Relaxed structures from a DFT study of Co substituting for Si at the coincidence interface of B20 CoSi(001) with bcc Ta(110)

They can include metastable forms and reference structures, such as a clean host or a free molecule. Learned potentials proposed many of the starting structures, and made any amorphous part.

A slab (Co73Si71Ta60, net moment 8 μB), relaxed in r2SCAN with the first 39 atoms held:
204
Lattice="8.7644 0 0 -4.3822 13.1466 0 0 0 33.8" pbc="T T F"
Ta 6.814 1.23 13.277
Ta -1.591 9.248 13.339
Ta 3.39 11.872 13.288
Ta 4.036 1.223 13.378
Ta 3.067 3.836 13.383
Ta 2.211 6.533 13.435
Ta 4.35 9.303 13.417
Ta 0.177 3.867 13.487
Ta -0.606 6.578 13.462
Ta 0.454 11.748 13.495
Ta -2.513 11.923 13.483
Ta 1.081 1.313 13.595
Ta 1.364 9.167 13.582
Ta 6.048 3.891 13.677
Ta 5.11 6.6 13.748
Si 2.817 10.682 15.446
Co 3.883 13.135 15.395
Si 2.891 2.192 15.513
Si 7.485 2.252 15.464
Co -0.564 8.584 15.537
Si -1.36 10.786 15.483
Co -0.665 13.049 15.486
Co -0.596 4.449 15.643
Co 3.928 4.419 15.566
Co 3.657 8.494 15.574
Si -1.608 6.481 15.715
Si 2.978 6.429 15.796
Si -2.849 8.643 15.81
Si 1.626 13.064 15.751
Co 5.139 2.089 16.113
Si 1.641 4.307 16.11
Co 5.041 10.828 16.141
Si -2.804 13.02 16.169
Si 1.542 8.58 16.307
Co 0.722 10.879 16.324
Co 0.769 2.182 16.38
Si 5.997 4.259 16.387
Co 0.708 6.452 16.391
Co 5.092 6.525 16.558
Ta -0.846 2.618 6.53
Ta 2.088 2.629 6.533
Ta 5 2.623 6.531
Ta 1.207 5.245 6.548
Ta 0.322 7.849 6.54
Ta -2.589 7.856 6.545
Ta 3.244 7.857 6.549
Ta -3.473 10.479 6.513
Ta -0.552 10.477 6.516
Ta 2.38 10.5 6.518
Ta -4.352 13.118 6.504
Ta -1.419 13.131 6.51
Ta 1.497 13.141 6.5
Ta -1.716 5.246 6.554
Ta 4.13 5.24 6.558
Ta 1.063 1.302 8.744
Ta 6.898 1.306 8.749
Ta -2.45 11.814 8.743
Ta 0.468 11.802 8.738
Ta 3.978 1.3 8.765
Ta 0.182 3.928 8.794
Ta 3.11 3.935 8.812
Ta 6.023 3.94 8.811
Ta -0.698 6.549 8.825
Ta 5.152 6.55 8.82
Ta 2.227 6.555 8.811
Ta -1.571 9.176 8.78
Ta 1.354 9.173 8.77
Ta 4.276 9.165 8.78
Ta 3.396 11.804 8.752
Ta 1.461 13.112 11.041
Ta 0.066 0.011 11.067
Ta -0.854 2.618 11.086
Ta 2.064 2.586 11.112
Ta 5.007 2.639 11.148
Ta 1.203 5.245 11.127
Ta 3.254 7.87 11.148
Ta -3.452 10.501 11.089
Ta -0.535 10.509 11.072
Ta 2.36 10.469 11.108
Ta -1.434 13.107 11.076
Ta -1.719 5.215 11.205
Ta 4.151 5.276 11.195
Ta 6.152 7.824 11.152
Ta 0.334 7.882 11.151
Co 7.273 1.153 17.547
Co 2.927 1.191 17.608
Co -1.519 9.893 17.591
Co 2.901 9.937 17.632
Si 3.777 12.168 17.576
Si -0.596 3.411 17.74
Si 3.827 3.378 17.695
Si -0.62 7.78 17.746
Si -0.61 12.158 17.66
Co 2.899 5.478 17.782
Co -1.491 5.569 17.796
Si 3.765 7.793 17.814
Si 5.16 1.189 18.396
Si 5.131 9.98 18.426
Si 0.765 1.189 18.456
Si 0.74 9.971 18.483
Co -2.759 12.103 18.494
Co 1.66 12.098 18.534
Co 1.664 3.321 18.605
Co 6.016 3.325 18.585
Si 0.758 5.588 18.55
Si 5.143 5.582 18.624
Co 1.614 7.73 18.616
Co 6.024 7.737 18.664
Co -0.538 13.028 19.793
Co 3.823 13.03 19.774
Si 2.98 2.007 19.888
Si 7.344 2.005 19.868
Co 3.825 4.245 19.889
Co -0.521 4.252 19.881
Co -0.566 8.672 19.869
Co 3.828 8.681 19.874
Si -1.442 10.8 19.856
Si 2.96 10.807 19.876
Si -1.417 6.425 19.958
Si 2.939 6.412 19.954
Co 0.721 2.06 20.741
Si 5.969 4.188 20.738
Si -2.812 8.636 20.743
Si 1.569 8.612 20.736
Co 0.706 10.855 20.736
Co 5.097 10.867 20.741
Si -2.784 12.981 20.667
Si 1.594 12.988 20.678
Co 5.107 2.06 20.752
Si 1.596 4.203 20.751
Co 0.714 6.464 20.828
Co 5.072 6.461 20.82
Co 2.913 1.15 22.029
Co 7.304 1.147 22.024
Co -1.474 5.482 22.018
Co -1.468 9.945 22.041
Co 2.891 9.94 22.034
Si -0.58 3.367 22.108
Si 3.803 3.388 22.112
Co 2.885 5.524 22.093
Si 3.766 7.806 22.117
Si -0.597 12.171 22.072
Si 3.784 12.17 22.074
Si -0.638 7.761 22.157
Si 0.78 1.194 22.893
Si 5.168 1.204 22.894
Co 5.963 7.814 22.922
Si 0.768 9.996 22.899
Si 5.134 9.992 22.898
Co -2.74 12.119 22.945
Co 1.646 12.122 22.947
Co 1.659 3.343 23.003
Co 6.044 3.344 22.978
Si 0.715 5.614 22.979
Si 5.218 5.619 22.974
Co 1.636 7.736 22.993
Co 3.859 4.286 24.241
Co -0.51 8.701 24.243
Co -0.525 13.043 24.227
Co 3.855 13.038 24.234
Si 2.979 2.024 24.308
Si 7.346 2.017 24.309
Co -0.501 4.215 24.277
Co -1.465 6.447 24.292
Si 2.944 6.414 24.342
Co 3.828 8.673 24.26
Si -1.427 10.817 24.305
Si 2.954 10.81 24.312
Co 0.719 2.058 25.128
Co 5.107 2.072 25.126
Si 6.014 4.26 25.119
Si -2.78 8.568 25.116
Si 1.597 8.605 25.149
Co 0.714 10.839 25.136
Co 5.092 10.824 25.13
Si -2.783 12.969 25.117
Si 1.599 12.983 25.118
Si 1.62 4.202 25.161
Co 0.748 6.424 25.175
Co 5.038 6.447 25.185
Co 2.964 1.118 26.401
Co 7.354 1.119 26.41
Co -1.429 9.898 26.398
Co 2.95 9.907 26.425
Co -1.395 5.492 26.491
Co 2.971 5.502 26.455
Si -0.588 7.73 26.595
Si -0.523 3.341 26.719
Si 3.847 3.348 26.689
Si 3.81 7.763 26.7
Si -0.549 12.13 26.679
Si 3.834 12.127 26.681
Co 6.037 3.299 27.243
Co -2.743 12.063 27.246
Co 1.636 12.08 27.25
Si 0.827 1.12 27.299
Si 5.203 1.135 27.284
Co 1.666 3.277 27.266
Si 0.839 5.479 27.342
Si 5.207 5.496 27.338
Co 1.605 7.695 27.282
Co 6.008 7.689 27.265
Si 0.802 9.91 27.302
Si 5.197 9.897 27.289

A slab (Co73Si71Ta60, net moment 2.4 μB), relaxed in r2SCAN with the first 39 atoms held:
204
Lattice="8.7644 0 0 -4.3822 13.1466 0 0 0 33.8" pbc="T T F"
Ta 6.814 1.23 13.277
Ta -1.591 9.248 13.339
Ta 3.39 11.872 13.288
Ta 4.036 1.223 13.378
Ta 3.067 3.836 13.383
Ta 2.211 6.533 13.435
Ta 4.35 9.303 13.417
Ta 0.177 3.867 13.487
Ta -0.606 6.578 13.462
Ta 0.454 11.748 13.495
Ta -2.513 11.923 13.483
Ta 1.081 1.313 13.595
Ta 1.364 9.167 13.582
Ta 6.048 3.891 13.677
Ta 5.11 6.6 13.748
Si 2.817 10.682 15.446
Co 3.883 13.135 15.395
Si 2.891 2.192 15.513
Si 7.485 2.252 15.464
Co -0.564 8.584 15.537
Si -1.36 10.786 15.483
Co -0.665 13.049 15.486
Co -0.596 4.449 15.643
Co 3.928 4.419 15.566
Co 3.657 8.494 15.574
Si -1.608 6.481 15.715
Si 2.978 6.429 15.796
Si -2.849 8.643 15.81
Si 1.626 13.064 15.751
Co 5.139 2.089 16.113
Si 1.641 4.307 16.11
Co 5.041 10.828 16.141
Si -2.804 13.02 16.169
Si 1.542 8.58 16.307
Co 0.722 10.879 16.324
Co 0.769 2.182 16.38
Si 5.997 4.259 16.387
Co 0.708 6.452 16.391
Co 5.092 6.525 16.558
Co 1.064 1.316 4.836
Ta 2.897 0.01 6.43
Ta -0.777 2.588 6.449
Ta 5.027 2.631 6.501
Ta -1.718 5.247 6.544
Ta 1.193 5.286 6.527
Ta -2.59 7.845 6.548
Ta 0.325 7.855 6.544
Ta -3.456 10.437 6.493
Ta -0.546 10.473 6.51
Ta 2.379 10.49 6.518
Ta 4.358 13.031 6.522
Ta 1.472 13.128 6.472
Ta 2.147 2.713 6.558
Ta 4.139 5.247 6.556
Ta 3.245 7.854 6.561
Ta 3.978 1.301 8.734
Ta 6.903 1.299 8.717
Ta -2.459 11.813 8.724
Ta 0.452 11.802 8.726
Ta 1.066 1.302 8.759
Ta 0.195 3.927 8.775
Ta 6.043 3.935 8.797
Ta -0.692 6.547 8.826
Ta 5.16 6.543 8.829
Ta 2.229 6.555 8.824
Ta -1.575 9.173 8.78
Ta 1.35 9.175 8.779
Ta 4.277 9.161 8.792
Ta 3.367 11.775 8.793
Ta 3.145 3.958 8.854
Ta 1.457 13.114 11.031
Ta 0.064 0.012 11.066
Ta -0.845 2.613 11.077
Ta 2.067 2.581 11.113
Ta 5.013 2.634 11.137
Ta 1.206 5.241 11.128
Ta -3.453 10.504 11.089
Ta -0.542 10.513 11.067
Ta 2.355 10.468 11.118
Ta -1.44 13.111 11.068
Ta -1.71 5.211 11.201
Ta 4.158 5.274 11.206
Ta 6.157 7.821 11.156
Ta 0.332 7.884 11.153
Ta 3.255 7.869 11.151
Co 7.272 1.153 17.548
Co 2.925 1.186 17.607
Co -1.52 9.894 17.591
Co 2.903 9.938 17.633
Si 3.778 12.17 17.578
Si -0.594 3.413 17.743
Si 3.826 3.375 17.693
Si -0.619 7.78 17.744
Si -0.611 12.158 17.662
Co 2.901 5.479 17.78
Co -1.491 5.571 17.794
Si 3.768 7.795 17.814
Si 5.158 1.189 18.398
Si 5.133 9.981 18.428
Si 0.765 1.192 18.461
Si 0.743 9.975 18.483
Co -2.762 12.104 18.498
Co 1.663 12.099 18.535
Co 1.666 3.323 18.593
Co 6.014 3.323 18.582
Si 0.757 5.582 18.552
Si 5.144 5.58 18.622
Co 1.617 7.734 18.611
Co 6.026 7.739 18.661
Co -0.544 13.029 19.795
Co 3.819 13.034 19.779
Si 2.97 2.005 19.888
Si 7.34 2.008 19.873
Co -0.544 4.25 19.885
Co 3.829 4.235 19.88
Si 2.943 6.41 19.944
Co -0.57 8.68 19.859
Co 3.835 8.682 19.878
Si -1.446 10.804 19.859
Si 2.96 10.808 19.881
Si -1.421 6.422 19.963
Si 1.594 4.201 20.731
Si 5.977 4.195 20.74
Si -2.806 8.627 20.748
Si 1.574 8.615 20.728
Co 0.703 10.854 20.739
Si -2.793 12.981 20.674
Si 1.587 12.987 20.682
Co 0.715 2.056 20.75
Co 5.1 2.06 20.753
Co 0.716 6.462 20.798
Co 5.081 6.467 20.806
Co 5.096 10.865 20.752
Co 2.898 1.14 22.036
Co 7.29 1.149 22.026
Co -1.48 9.945 22.042
Co 2.898 9.938 22.034
Si -0.602 3.379 22.103
Si 3.784 3.378 22.105
Co -1.482 5.533 22.063
Co 2.901 5.528 22.067
Si -0.61 7.796 22.105
Si 3.769 7.792 22.113
Si -0.61 12.166 22.075
Si 3.78 12.174 22.081
Si 0.767 1.207 22.915
Si 5.157 1.202 22.896
Si 0.761 5.589 22.918
Si 5.15 5.587 22.925
Si 0.758 9.986 22.9
Si 5.145 9.993 22.904
Co 1.636 12.115 22.948
Co 1.639 3.345 22.968
Co 6.02 3.343 22.97
Co 1.628 7.744 22.969
Co 6.016 7.744 22.972
Co -2.742 12.132 22.975
Co -0.554 4.275 24.241
Co 3.834 4.274 24.241
Co -0.553 8.674 24.238
Co 3.838 8.672 24.236
Co -0.544 13.049 24.215
Co 3.835 13.044 24.234
Si 2.942 2.028 24.317
Si 7.333 2.018 24.32
Si -1.44 6.422 24.311
Si 2.946 6.424 24.312
Si -1.441 10.818 24.313
Si 2.943 10.809 24.306
Co 5.094 2.059 25.113
Si 1.583 4.229 25.096
Si 5.964 4.211 25.129
Co 0.696 6.446 25.128
Co 5.077 6.444 25.131
Si -2.804 8.596 25.126
Si 1.569 8.601 25.115
Co 0.691 10.832 25.13
Co 5.084 10.827 25.135
Si 1.583 12.986 25.116
Co 0.702 2.076 25.162
Si -2.859 13.034 25.204
Co 2.983 1.141 26.382
Co 7.317 1.096 26.439
Co -1.443 5.524 26.413
Co 2.941 5.509 26.41
Co -1.454 9.9 26.412
Co 2.926 9.877 26.397
Si -0.59 3.377 26.609
Si 3.78 12.074 26.637
Si 3.825 3.352 26.665
Si 3.815 7.741 26.681
Si -0.568 7.753 26.683
Si -0.577 12.155 26.653
Co 1.62 3.295 27.194
Co 1.622 7.693 27.234
Co 6.003 7.684 27.245
Co 1.607 12.061 27.242
Si 5.173 1.125 27.296
Co 6.005 3.305 27.255
Si 0.797 5.53 27.288
Si 5.18 5.515 27.296
Si 0.786 9.892 27.29
Si 5.153 9.863 27.301
Co -2.778 12.04 27.281

A slab (Co73Si71Ta60, net moment 6.9 μB), relaxed in r2SCAN with the first 39 atoms held:
204
Lattice="8.7644 0 0 -4.3822 13.1466 0 0 0 33.8" pbc="T T F"
Ta 6.814 1.23 13.277
Ta -1.591 9.248 13.339
Ta 3.39 11.872 13.288
Ta 4.036 1.223 13.378
Ta 3.067 3.836 13.383
Ta 2.211 6.533 13.435
Ta 4.35 9.303 13.417
Ta 0.177 3.867 13.487
Ta -0.606 6.578 13.462
Ta 0.454 11.748 13.495
Ta -2.513 11.923 13.483
Ta 1.081 1.313 13.595
Ta 1.364 9.167 13.582
Ta 6.048 3.891 13.677
Ta 5.11 6.6 13.748
Si 2.817 10.682 15.446
Co 3.883 13.135 15.395
Si 2.891 2.192 15.513
Si 7.485 2.252 15.464
Co -0.564 8.584 15.537
Si -1.36 10.786 15.483
Co -0.665 13.049 15.486
Co -0.596 4.449 15.643
Co 3.928 4.419 15.566
Co 3.657 8.494 15.574
Si -1.608 6.481 15.715
Si 2.978 6.429 15.796
Si -2.849 8.643 15.81
Si 1.626 13.064 15.751
Co 5.139 2.089 16.113
Si 1.641 4.307 16.11
Co 5.041 10.828 16.141
Si -2.804 13.02 16.169
Si 1.542 8.58 16.307
Co 0.722 10.879 16.324
Co 0.769 2.182 16.38
Si 5.997 4.259 16.387
Co 0.708 6.452 16.391
Co 5.092 6.525 16.558
Ta -0.846 2.618 6.53
Ta 2.088 2.629 6.533
Ta 5 2.623 6.531
Ta 1.207 5.245 6.548
Ta 0.322 7.849 6.54
Ta -2.589 7.856 6.545
Ta 3.244 7.857 6.549
Ta -3.473 10.48 6.513
Ta -0.552 10.478 6.516
Ta 2.38 10.5 6.518
Ta -4.352 13.118 6.504
Ta -1.419 13.131 6.51
Ta 1.496 13.141 6.501
Ta -1.716 5.246 6.554
Ta 4.13 5.241 6.558
Ta 1.063 1.302 8.744
Ta 6.898 1.306 8.749
Ta -2.45 11.814 8.743
Ta 0.468 11.802 8.738
Ta 3.978 1.299 8.765
Ta 0.182 3.928 8.794
Ta 3.11 3.935 8.812
Ta 6.023 3.94 8.811
Ta -0.698 6.549 8.825
Ta 2.227 6.555 8.811
Ta 5.152 6.55 8.82
Ta -1.571 9.176 8.78
Ta 1.354 9.173 8.77
Ta 4.276 9.166 8.78
Ta 3.396 11.804 8.752
Ta 1.461 13.112 11.041
Ta 0.066 0.011 11.067
Ta -0.854 2.618 11.086
Ta 2.064 2.586 11.112
Ta 5.007 2.639 11.148
Ta 1.203 5.245 11.127
Ta 3.254 7.87 11.149
Ta -3.452 10.501 11.089
Ta -0.535 10.509 11.072
Ta 2.36 10.469 11.108
Ta -1.434 13.107 11.076
Ta -1.719 5.216 11.205
Ta 4.151 5.276 11.195
Ta 6.152 7.824 11.152
Ta 0.334 7.882 11.151
Co 7.271 1.153 17.546
Co 2.926 1.187 17.606
Co -1.518 9.893 17.592
Co 2.903 9.936 17.632
Si 3.777 12.168 17.577
Si -0.595 3.414 17.741
Si 3.826 3.377 17.692
Si -0.619 7.779 17.746
Si -0.611 12.157 17.66
Co 2.899 5.481 17.781
Co -1.49 5.572 17.796
Si 3.768 7.794 17.816
Si 5.158 1.189 18.395
Si 5.132 9.977 18.43
Si 0.764 1.191 18.456
Si 0.743 9.972 18.483
Co -2.762 12.101 18.495
Co 1.662 12.098 18.534
Co 1.666 3.325 18.59
Co 6.014 3.326 18.58
Si 0.757 5.585 18.556
Si 5.145 5.584 18.623
Co 1.615 7.732 18.615
Co 6.029 7.737 18.666
Co -0.545 13.028 19.792
Co 3.819 13.032 19.775
Si 2.972 2.008 19.881
Si 7.337 2.007 19.865
Co 3.828 4.239 19.878
Co -0.549 4.253 19.882
Co -0.565 8.676 19.867
Co 3.832 8.678 19.883
Si -1.444 10.8 19.857
Si 2.958 10.803 19.879
Si -1.416 6.422 19.972
Si 2.942 6.411 19.95
Co 0.711 2.056 20.737
Co 5.102 2.065 20.745
Si 1.589 4.204 20.727
Si 5.976 4.203 20.738
Si 1.576 8.607 20.736
Co 0.705 10.854 20.741
Co 5.094 10.86 20.748
Si -2.791 12.978 20.665
Si 1.585 12.988 20.675
Co 0.722 6.454 20.826
Co 5.079 6.468 20.811
Si -2.807 8.625 20.75
Co 7.284 1.147 22.02
Co 2.897 1.152 22.024
Co -1.478 9.942 22.041
Co 2.895 9.932 22.041
Si -0.607 3.38 22.089
Si 3.786 3.379 22.098
Co -1.48 5.53 22.08
Co 2.896 5.516 22.074
Si -0.605 7.788 22.115
Si 3.768 7.787 22.128
Si -0.607 12.174 22.071
Si 3.772 12.168 22.07
Si 0.76 1.186 22.877
Si 5.144 1.209 22.887
Co 1.619 3.326 22.949
Si 5.156 5.607 22.934
Si 0.763 9.995 22.9
Si 5.14 9.988 22.905
Co -2.747 12.122 22.943
Co 1.632 12.125 22.945
Co 6.022 3.345 22.963
Si 0.792 5.565 22.985
Co 1.639 7.735 22.999
Co 6.011 7.757 22.98
Co -0.561 4.252 24.246
Co 3.878 4.295 24.222
Co -0.539 8.69 24.228
Co 3.832 13.042 24.227
Co -0.553 13.069 24.224
Si 7.318 2.022 24.289
Si 2.923 2.086 24.341
Si -1.447 6.435 24.313
Co 3.829 8.673 24.254
Si -1.436 10.822 24.301
Si 2.944 10.814 24.304
Si 2.908 6.372 24.381
Co 0.679 2.044 25.109
Co 5.08 2.073 25.124
Si 5.968 4.236 25.13
Co 0.655 6.525 25.14
Si -2.803 8.619 25.132
Si 1.579 8.627 25.143
Co 0.7 10.849 25.128
Co 5.08 10.838 25.126
Si -2.797 12.981 25.109
Si 1.576 12.994 25.111
Co 1.634 4.256 25.206
Co 5.078 6.471 25.163
Co 2.944 1.126 26.416
Co 7.329 1.138 26.397
Co -1.429 5.541 26.41
Co -1.436 9.922 26.402
Co 2.945 9.922 26.417
Co 3.033 5.575 26.546
Si -0.543 3.401 26.614
Si 3.806 3.373 26.64
Si -0.561 7.79 26.683
Si 3.829 7.791 26.727
Si -0.566 12.14 26.673
Si 3.815 12.139 26.669
Co 6.019 3.328 27.24
Co -2.76 12.075 27.241
Co 1.622 12.1 27.244
Si 0.784 1.099 27.291
Si 5.186 1.156 27.287
Co 1.632 3.258 27.279
Si 0.82 5.516 27.252
Si 5.242 5.556 27.347
Co 1.618 7.728 27.275
Co 6.031 7.726 27.26
Si 0.802 9.932 27.302
Si 5.188 9.919 27.3

A slab (Co73Si71Ta60, net moment 5.5 μB), relaxed in r2SCAN with the first 39 atoms held:
204
Lattice="8.7644 0 0 -4.3822 13.1466 0 0 0 33.8" pbc="T T F"
Ta 6.814 1.23 13.277
Ta -1.591 9.248 13.339
Ta 3.39 11.872 13.288
Ta 4.036 1.223 13.378
Ta 3.067 3.836 13.383
Ta 2.211 6.533 13.435
Ta 4.35 9.303 13.417
Ta 0.177 3.867 13.487
Ta -0.606 6.578 13.462
Ta 0.454 11.748 13.495
Ta -2.513 11.923 13.483
Ta 1.081 1.313 13.595
Ta 1.364 9.167 13.582
Ta 6.048 3.891 13.677
Ta 5.11 6.6 13.748
Si 2.817 10.682 15.446
Co 3.883 13.135 15.395
Si 2.891 2.192 15.513
Si 7.485 2.252 15.464
Co -0.564 8.584 15.537
Si -1.36 10.786 15.483
Co -0.665 13.049 15.486
Co -0.596 4.449 15.643
Co 3.928 4.419 15.566
Co 3.657 8.494 15.574
Si -1.608 6.481 15.715
Si 2.978 6.429 15.796
Si -2.849 8.643 15.81
Si 1.626 13.064 15.751
Co 5.139 2.089 16.113
Si 1.641 4.307 16.11
Co 5.041 10.828 16.141
Si -2.804 13.02 16.169
Si 1.542 8.58 16.307
Co 0.722 10.879 16.324
Co 0.769 2.182 16.38
Si 5.997 4.259 16.387
Co 0.708 6.452 16.391
Co 5.092 6.525 16.558
Ta -0.846 2.618 6.53
Ta 2.088 2.629 6.533
Ta 5 2.623 6.531
Ta 1.207 5.245 6.548
Ta 0.322 7.849 6.54
Ta -2.589 7.856 6.545
Ta 3.244 7.857 6.549
Ta -3.473 10.48 6.512
Ta -0.552 10.478 6.516
Ta 2.38 10.5 6.518
Ta -4.352 13.118 6.504
Ta -1.419 13.131 6.51
Ta 1.497 13.141 6.501
Ta -1.716 5.246 6.554
Ta 4.13 5.24 6.558
Ta 1.063 1.302 8.744
Ta 6.898 1.306 8.749
Ta -2.45 11.814 8.743
Ta 0.468 11.801 8.738
Ta 3.978 1.299 8.764
Ta 0.182 3.928 8.794
Ta 3.11 3.935 8.812
Ta 6.023 3.94 8.811
Ta -0.698 6.549 8.825
Ta 2.227 6.555 8.811
Ta 5.152 6.55 8.819
Ta -1.571 9.176 8.78
Ta 1.354 9.173 8.77
Ta 4.276 9.166 8.78
Ta 3.396 11.804 8.752
Ta 1.461 13.112 11.041
Ta 0.066 0.011 11.067
Ta -0.854 2.618 11.086
Ta 2.064 2.586 11.112
Ta 5.007 2.639 11.148
Ta 1.203 5.245 11.127
Ta 3.253 7.87 11.148
Ta -3.452 10.501 11.089
Ta -0.535 10.509 11.072
Ta 2.36 10.469 11.108
Ta -1.434 13.107 11.076
Ta -1.72 5.216 11.205
Ta 4.151 5.276 11.195
Ta 6.152 7.824 11.152
Ta 0.334 7.882 11.151
Co 7.271 1.153 17.547
Co 2.925 1.187 17.606
Co -1.519 9.893 17.591
Co 2.903 9.936 17.632
Si 3.777 12.168 17.577
Si -0.595 3.414 17.743
Si 3.826 3.377 17.693
Si -0.619 7.779 17.745
Si -0.611 12.157 17.66
Co 2.901 5.48 17.78
Co -1.491 5.572 17.795
Si 3.767 7.794 17.815
Si 5.158 1.189 18.396
Si 5.132 9.978 18.429
Si 0.764 1.192 18.459
Si 0.743 9.973 18.483
Co -2.762 12.102 18.495
Co 1.662 12.098 18.533
Co 1.665 3.325 18.592
Co 6.014 3.325 18.582
Si 0.758 5.584 18.554
Si 5.144 5.582 18.623
Co 1.616 7.734 18.613
Co 6.027 7.737 18.663
Co -0.545 13.029 19.792
Co 3.817 13.031 19.774
Si 2.971 2.008 19.883
Si 7.339 2.008 19.869
Co 3.828 4.238 19.879
Co -0.546 4.253 19.885
Si 2.944 6.411 19.948
Co -0.569 8.679 19.863
Co 3.836 8.677 19.881
Si -1.446 10.802 19.857
Si 2.958 10.803 19.879
Si -1.42 6.422 19.968
Co 0.71 2.058 20.74
Co 5.102 2.063 20.749
Si 1.593 4.204 20.734
Si 5.979 4.2 20.741
Si 1.574 8.611 20.733
Co 0.704 10.851 20.741
Co 5.093 10.857 20.749
Si -2.795 12.979 20.666
Si 1.586 12.987 20.676
Co 0.715 6.461 20.805
Co 5.086 6.468 20.812
Si -2.806 8.621 20.753
Co 2.902 1.143 22.021
Co 7.285 1.149 22.025
Co -1.486 9.943 22.037
Co 2.902 9.931 22.037
Si -0.601 3.383 22.101
Si 3.782 3.383 22.1
Co -1.484 5.536 22.077
Co 2.906 5.532 22.067
Si -0.61 7.791 22.112
Si 3.773 7.788 22.127
Si -0.609 12.167 22.068
Si 3.773 12.168 22.071
Si 0.764 1.199 22.887
Si 5.149 1.201 22.889
Si 0.772 5.584 22.927
Si 5.151 5.589 22.939
Si 0.764 9.989 22.901
Si 5.14 9.98 22.911
Co -2.755 12.121 22.943
Co 1.634 12.119 22.941
Co 1.635 3.336 22.957
Co 6.016 3.345 22.967
Co 6.022 7.734 22.991
Co 1.635 7.752 22.981
Co -0.547 4.264 24.238
Co 3.842 4.265 24.244
Co -0.561 8.693 24.222
Co -0.554 13.047 24.22
Co 3.829 13.044 24.221
Si 2.944 2.029 24.295
Si 7.327 2.031 24.3
Si 2.95 6.41 24.314
Co 3.84 8.665 24.263
Si -1.45 10.822 24.297
Si 2.938 10.802 24.305
Si -1.424 6.438 24.38
Co 0.694 2.061 25.121
Co 5.075 2.055 25.12
Si 1.591 4.204 25.111
Si 5.962 4.205 25.126
Co 0.743 6.418 25.114
Co 0.685 10.848 25.122
Co 5.07 10.831 25.134
Si -2.814 12.982 25.111
Si 1.574 12.982 25.105
Co 5.074 6.444 25.159
Si -2.776 8.591 25.156
Si 1.531 8.599 25.15
Co 2.927 1.138 26.396
Co 7.313 1.122 26.397
Co -1.477 5.466 26.432
Co 2.932 5.504 26.42
Co 2.919 9.895 26.411
Co -1.466 9.952 26.423
Co -0.524 7.795 26.605
Si -0.584 3.339 26.677
Si 3.801 3.358 26.671
Si 3.812 7.749 26.675
Si 3.803 12.131 26.674
Si -0.574 12.164 26.681
Co 1.603 3.309 27.247
Co 5.986 3.282 27.248
Co -2.775 12.099 27.244
Co 1.612 12.075 27.24
Si 0.783 1.14 27.286
Si 5.168 1.128 27.284
Si 0.744 5.504 27.253
Si 5.148 5.479 27.316
Co 1.645 7.668 27.299
Co 5.995 7.684 27.283
Si 0.76 9.908 27.294
Si 5.153 9.932 27.319
